Relaxed surfaces of Sc3Se2S (Immm)

Miller indices refer to the conventional cell with roughly a = 3.8 Å, b = 5.3 Å, c = 11.6 Å. A slab's termination, or an adsorbate's site, needn't be the most stable one. Unless it was free, the lattice is the bulk crystal's, which may come from another functional.

A (010) slab (3 S, 9 Sc and 6 Se atoms), relaxed in RPBE:
18
Lattice="3.8537 0 0 0 11.7063 0 0 0 20.3005" pbc="T T F"
Se 1.927 1.983 7.218
Se 1.927 9.723 7.218
S 1.927 5.853 7.339
Sc 0 4.077 7.609
Sc 0 7.63 7.609
Sc 0 0 7.711
S 0 0 10.15
Sc 1.927 1.726 10.15
Se 0 3.848 10.15
Sc 1.927 5.853 10.15
Se 0 7.858 10.15
Sc 1.927 9.98 10.15
Sc 0 0 12.589
Sc 0 4.077 12.692
Sc 0 7.63 12.692
S 1.927 5.853 12.961
Se 1.927 1.983 13.082
Se 1.927 9.723 13.082

A (010) slab with H added as an adsorbate (1 H, 6 S, 18 Sc and 12 Se atoms), relaxed in RPBE with the first 24 atoms held:
37
Lattice="7.7073 0 0 0 11.7063 0 0 0 20.3005" pbc="T T F"
Se 1.927 1.983 5.968
Se 5.78 1.983 5.968
Se 1.927 9.723 5.968
Se 5.78 9.723 5.968
S 1.927 5.853 6.089
S 5.78 5.853 6.089
Sc 0 4.077 6.359
Sc 3.854 4.077 6.359
Sc 0 7.63 6.359
Sc 3.854 7.63 6.359
Sc 0 0 6.461
Sc 3.854 0 6.461
S 0 0 8.9
S 3.854 0 8.9
Sc 1.927 1.726 8.9
Sc 5.78 1.726 8.9
Se 0 3.848 8.9
Se 3.854 3.848 8.9
Sc 1.927 5.853 8.9
Sc 5.78 5.853 8.9
Se 0 7.858 8.9
Se 3.854 7.858 8.9
Sc 1.927 9.98 8.9
Sc 5.78 9.98 8.9
Sc 3.854 0.023 11.342
Sc 0 11.694 11.348
Sc 0 4.073 11.449
Sc 3.854 4.053 11.438
Sc 3.854 7.613 11.452
S 1.946 5.829 11.654
S 5.761 5.829 11.654
Sc 0 7.638 11.708
Se 1.918 1.98 11.828
Se 5.789 1.98 11.828
Se 1.953 9.757 11.77
Se 5.754 9.757 11.77
H 0 7.573 13.552

A (010) slab with H added as an adsorbate (1 H, 6 S, 18 Sc and 12 Se atoms), relaxed in RPBE with the first 24 atoms held:
37
Lattice="7.7073 0 0 0 11.7063 0 0 0 20.3005" pbc="T T F"
Se 1.927 1.983 5.968
Se 5.78 1.983 5.968
Se 1.927 9.723 5.968
Se 5.78 9.723 5.968
S 1.927 5.853 6.089
S 5.78 5.853 6.089
Sc 0 4.077 6.359
Sc 3.854 4.077 6.359
Sc 0 7.63 6.359
Sc 3.854 7.63 6.359
Sc 0 0 6.461
Sc 3.854 0 6.461
S 0 0 8.9
S 3.854 0 8.9
Sc 1.927 1.726 8.9
Sc 5.78 1.726 8.9
Se 0 3.848 8.9
Se 3.854 3.848 8.9
Sc 1.927 5.853 8.9
Sc 5.78 5.853 8.9
Se 0 7.858 8.9
Se 3.854 7.858 8.9
Sc 1.927 9.98 8.9
Sc 5.78 9.98 8.9
Sc 0.007 0 11.346
Sc 3.86 0 11.347
Sc 3.86 3.967 11.424
Sc 3.86 7.739 11.424
S 2.108 5.853 11.539
S 5.612 5.853 11.541
Sc 0.006 4.337 11.62
Sc 0.006 7.37 11.62
Se 1.917 1.975 11.826
Se 5.807 1.975 11.827
Se 1.917 9.731 11.826
Se 5.807 9.731 11.827
H 0.006 5.853 13.038

A (010) slab with OH added as an adsorbate (1 H, 1 O, 6 S, 18 Sc and 12 Se atoms), relaxed in RPBE with the first 24 atoms held:
38
Lattice="7.7073 0 0 0 11.7063 0 0 0 20.3005" pbc="T T F"
Se 1.927 1.983 5.968
Se 5.78 1.983 5.968
Se 1.927 9.723 5.968
Se 5.78 9.723 5.968
S 1.927 5.853 6.089
S 5.78 5.853 6.089
Sc 0 4.077 6.359
Sc 3.854 4.077 6.359
Sc 0 7.63 6.359
Sc 3.854 7.63 6.359
Sc 0 0 6.461
Sc 3.854 0 6.461
S 0 0 8.9
S 3.854 0 8.9
Sc 1.927 1.726 8.9
Sc 5.78 1.726 8.9
Se 0 3.848 8.9
Se 3.854 3.848 8.9
Sc 1.927 5.853 8.9
Sc 5.78 5.853 8.9
Se 0 7.858 8.9
Se 3.854 7.858 8.9
Sc 1.927 9.98 8.9
Sc 5.78 9.98 8.9
Sc 3.853 0.042 11.339
Sc 0 11.701 11.341
Sc 3.853 4.045 11.437
Sc -0.001 4.073 11.444
Sc 3.853 7.608 11.444
S 1.945 5.83 11.649
S 5.761 5.83 11.648
Se 1.915 1.985 11.839
Se 5.792 1.985 11.839
Se 1.956 9.763 11.762
Se 5.752 9.763 11.763
Sc -0.001 7.645 11.929
O 0 7.619 13.821
H 7.682 8.202 14.588

A (010) slab with OH added as an adsorbate (1 H, 1 O, 6 S, 18 Sc and 12 Se atoms), relaxed in RPBE with the first 24 atoms held:
38
Lattice="7.7073 0 0 0 11.7063 0 0 0 20.3005" pbc="T T F"
Se 1.927 1.983 5.968
Se 5.78 1.983 5.968
Se 1.927 9.723 5.968
Se 5.78 9.723 5.968
S 1.927 5.853 6.089
S 5.78 5.853 6.089
Sc 0 4.077 6.359
Sc 3.854 4.077 6.359
Sc 0 7.63 6.359
Sc 3.854 7.63 6.359
Sc 0 0 6.461
Sc 3.854 0 6.461
S 0 0 8.9
S 3.854 0 8.9
Sc 1.927 1.726 8.9
Sc 5.78 1.726 8.9
Se 0 3.848 8.9
Se 3.854 3.848 8.9
Sc 1.927 5.853 8.9
Sc 5.78 5.853 8.9
Se 0 7.858 8.9
Se 3.854 7.858 8.9
Sc 1.927 9.98 8.9
Sc 5.78 9.98 8.9
Sc 0 0 11.348
Sc 3.844 0 11.348
Sc 7.698 3.929 11.42
Sc 7.698 7.777 11.42
S 1.727 5.853 11.517
S 5.986 5.853 11.506
Sc 3.89 4.347 11.68
Sc 3.89 7.359 11.68
Se 1.949 1.98 11.833
Se 5.747 1.98 11.83
Se 1.949 9.726 11.833
Se 5.747 9.727 11.83
O 3.92 5.853 13.32
H 3.102 5.853 13.846

A (010) slab (6 S, 18 Sc and 12 Se atoms), relaxed in RPBE with the first 24 atoms held:
36
Lattice="7.7073 0 0 0 11.7063 0 0 0 20.3005" pbc="T T F"
Se 1.927 1.983 5.968
Se 5.78 1.983 5.968
Se 1.927 9.723 5.968
Se 5.78 9.723 5.968
S 1.927 5.853 6.089
S 5.78 5.853 6.089
Sc 0 4.077 6.359
Sc 3.854 4.077 6.359
Sc 0 7.63 6.359
Sc 3.854 7.63 6.359
Sc 0 0 6.461
Sc 3.854 0 6.461
S 0 0 8.9
S 3.854 0 8.9
Sc 1.927 1.726 8.9
Sc 5.78 1.726 8.9
Se 0 3.848 8.9
Se 3.854 3.848 8.9
Sc 1.927 5.853 8.9
Sc 5.78 5.853 8.9
Se 0 7.858 8.9
Se 3.854 7.858 8.9
Sc 1.927 9.98 8.9
Sc 5.78 9.98 8.9
Sc 0 11.705 11.34
Sc 3.853 11.705 11.341
Sc -0.001 4.075 11.442
Sc 3.853 4.075 11.442
Sc -0.001 7.624 11.442
Sc 3.853 7.623 11.442
S 1.926 5.85 11.712
S 5.78 5.85 11.711
Se 1.927 1.98 11.83
Se 5.78 1.98 11.83
Se 1.927 9.721 11.83
Se 5.78 9.721 11.831

A (103) slab with H added as an adsorbate (1 H, 3 S, 9 Sc and 6 Se atoms), relaxed in RPBE with the first 11 atoms held:
19
Lattice="5.4005 0 0 -2.7003 8.2264 0 0 0 20.766" pbc="T T F"
Se 2.7 5.566 6.118
Se 2.7 0.054 6.158
S 0 2.794 6.348
Sc 2.7 2.797 6.607
Sc 0 5.422 6.566
Sc 0 0.184 6.69
S 0 0.103 9.133
Sc 2.7 0.103 9.133
Sc 0 2.684 9.118
Se 0 5.528 9.109
Se 2.7 2.904 9.157
Sc 2.701 5.746 9.078
Sc 2.699 8.22 11.583
Sc 2.7 2.994 11.714
S 2.7 5.613 11.799
Sc 0 5.606 11.931
Se 2.699 0.162 12.007
Se -0.001 2.796 12.049
H 0 5.578 13.759

A (103) slab with H added as an adsorbate (1 H, 3 S, 9 Sc and 6 Se atoms), relaxed in RPBE with the first 11 atoms held:
19
Lattice="5.4005 0 0 -2.7003 8.2264 0 0 0 20.766" pbc="T T F"
Se 2.7 5.566 6.118
Se 2.7 0.054 6.158
S 0 2.794 6.348
Sc 2.7 2.797 6.607
Sc 0 5.422 6.566
Sc 0 0.184 6.69
S 0 0.103 9.133
Sc 2.7 0.103 9.133
Sc 0 2.684 9.118
Se 0 5.528 9.109
Se 2.7 2.904 9.157
Sc 2.72 5.764 9.009
Sc 0.006 0.003 11.556
S 2.913 5.707 11.653
Sc 0.261 5.445 11.822
Se -0.257 2.705 11.937
Sc 2.412 3.24 11.896
Se 2.711 0.07 12.037
H 1.343 4.394 13.211

A (103) slab with OH added as an adsorbate (1 H, 1 O, 3 S, 9 Sc and 6 Se atoms), relaxed in RPBE with the first 11 atoms held:
20
Lattice="5.4005 0 0 -2.7003 8.2264 0 0 0 20.766" pbc="T T F"
Se 2.7 5.566 6.118
Se 2.7 0.054 6.158
S 0 2.794 6.348
Sc 2.7 2.797 6.607
Sc 0 5.422 6.566
Sc 0 0.184 6.69
S 0 0.103 9.133
Sc 2.7 0.103 9.133
Sc 0 2.684 9.118
Se 0 5.528 9.109
Se 2.7 2.904 9.157
Sc 2.701 5.751 9.086
Sc -0.005 0.021 11.573
Sc -0.004 5.634 11.653
S 2.699 5.647 11.827
Se 2.696 0.142 12.026
Se -0.003 2.849 11.955
Sc 2.695 3.059 12.348
O 2.68 3.107 14.227
H 2.106 3.012 14.997

A (103) slab with OH added as an adsorbate (1 H, 1 O, 3 S, 9 Sc and 6 Se atoms), relaxed in RPBE with the first 11 atoms held:
20
Lattice="5.4005 0 0 -2.7003 8.2264 0 0 0 20.766" pbc="T T F"
Se 2.7 5.566 6.118
Se 2.7 0.054 6.158
S 0 2.794 6.348
Sc 2.7 2.797 6.607
Sc 0 5.422 6.566
Sc 0 0.184 6.69
S 0 0.103 9.133
Sc 2.7 0.103 9.133
Sc 0 2.684 9.118
Se 0 5.528 9.109
Se 2.7 2.904 9.157
Sc 2.722 5.771 8.97
Sc 2.69 8.21 11.547
S 2.926 5.696 11.597
Se -0.306 2.672 11.919
Sc 0.283 5.478 11.881
Se 2.697 0.069 12.041
Sc 2.374 3.265 11.971
O 1.355 4.479 13.525
H 0.758 3.939 14.071

A (103) slab (3 S, 9 Sc and 6 Se atoms), relaxed in RPBE with the first 11 atoms held:
18
Lattice="5.4005 0 0 -2.7003 8.2264 0 0 0 20.766" pbc="T T F"
Se 2.7 5.566 6.118
Se 2.7 0.054 6.158
S 0 2.794 6.348
Sc 2.7 2.797 6.607
Sc 0 5.422 6.566
Sc 0 0.184 6.69
S 0 0.103 9.133
Sc 2.7 0.103 9.133
Sc 0 2.684 9.118
Se 0 5.528 9.109
Se 2.7 2.904 9.157
Sc 2.702 5.742 9.152
Sc 5.398 0.003 11.579
Sc 2.7 3.018 11.704
Sc -0.003 5.618 11.665
S 2.699 5.628 11.912
Se 2.697 0.143 12.094
Se -0.001 2.856 12.128

A (010) slab with N added as an adsorbate (1 N, 6 S, 18 Sc and 12 Se atoms), relaxed in RPBE with the first 24 atoms held:
37
Lattice="7.7073 0 0 0 11.7063 0 0 0 20.3005" pbc="T T F"
Se 1.927 1.983 5.968
Se 5.78 1.983 5.968
Se 1.927 9.723 5.968
Se 5.78 9.723 5.968
S 1.927 5.853 6.089
S 5.78 5.853 6.089
Sc 0 4.077 6.359
Sc 3.854 4.077 6.359
Sc 0 7.63 6.359
Sc 3.854 7.63 6.359
Sc 0 0 6.461
Sc 3.854 0 6.461
S 0 0 8.9
S 3.854 0 8.9
Sc 1.927 1.726 8.9
Sc 5.78 1.726 8.9
Se 0 3.848 8.9
Se 3.854 3.848 8.9
Sc 1.927 5.853 8.9
Sc 5.78 5.853 8.9
Se 0 7.858 8.9
Se 3.854 7.858 8.9
Sc 1.927 9.98 8.9
Sc 5.78 9.98 8.9
Sc 0 0.001 11.361
Sc 3.854 0.003 11.374
Sc 3.854 3.938 11.427
Sc 3.854 7.762 11.429
S 2.048 5.852 11.502
S 5.659 5.852 11.502
Se 1.909 1.972 11.838
Se 5.798 1.972 11.838
Se 1.911 9.733 11.838
Se 5.796 9.733 11.838
Sc 0 7.332 12.443
Sc 0 4.395 12.461
N 0 5.869 13.632

A (010) slab with N added as an adsorbate (1 N, 6 S, 18 Sc and 12 Se atoms), relaxed in RPBE with the first 24 atoms held:
37
Lattice="7.7073 0 0 0 11.7063 0 0 0 20.3005" pbc="T T F"
Se 1.927 1.983 5.968
Se 5.78 1.983 5.968
Se 1.927 9.723 5.968
Se 5.78 9.723 5.968
S 1.927 5.853 6.089
S 5.78 5.853 6.089
Sc 0 4.077 6.359
Sc 3.854 4.077 6.359
Sc 0 7.63 6.359
Sc 3.854 7.63 6.359
Sc 0 0 6.461
Sc 3.854 0 6.461
S 0 0 8.9
S 3.854 0 8.9
Sc 1.927 1.726 8.9
Sc 5.78 1.726 8.9
Se 0 3.848 8.9
Se 3.854 3.848 8.9
Sc 1.927 5.853 8.9
Sc 5.78 5.853 8.9
Se 0 7.858 8.9
Se 3.854 7.858 8.9
Sc 1.927 9.98 8.9
Sc 5.78 9.98 8.9
Sc 3.843 -0.001 11.345
Sc 7.705 0 11.347
Sc 3.85 3.999 11.423
Sc 3.849 7.705 11.424
Sc 0.02 4.232 11.584
S 2.141 5.852 11.61
S 5.625 5.853 11.586
Sc 0.02 7.47 11.585
Se 1.91 1.972 11.824
Se 5.798 1.976 11.813
Se 1.909 9.732 11.823
Se 5.799 9.728 11.813
N 0.644 5.85 12.651

A (103) slab with N added as an adsorbate (1 N, 3 S, 9 Sc and 6 Se atoms), relaxed in RPBE with the first 11 atoms held:
19
Lattice="5.4005 0 0 -2.7003 8.2264 0 0 0 20.766" pbc="T T F"
Se 2.7 5.566 6.118
Se 2.7 0.054 6.158
S 0 2.794 6.348
Sc 2.7 2.797 6.607
Sc 0 5.422 6.566
Sc 0 0.184 6.69
S 0 0.103 9.133
Sc 2.7 0.103 9.133
Sc 0 2.684 9.118
Se 0 5.528 9.109
Se 2.7 2.904 9.157
Sc 2.712 5.764 8.987
Sc -0.011 0.08 11.563
S 2.752 5.686 11.661
Se -0.141 2.795 11.888
Se 2.683 0.134 12.002
Sc 0.074 5.608 12.335
Sc 2.103 3.661 13.182
N 0.88 4.856 13.894
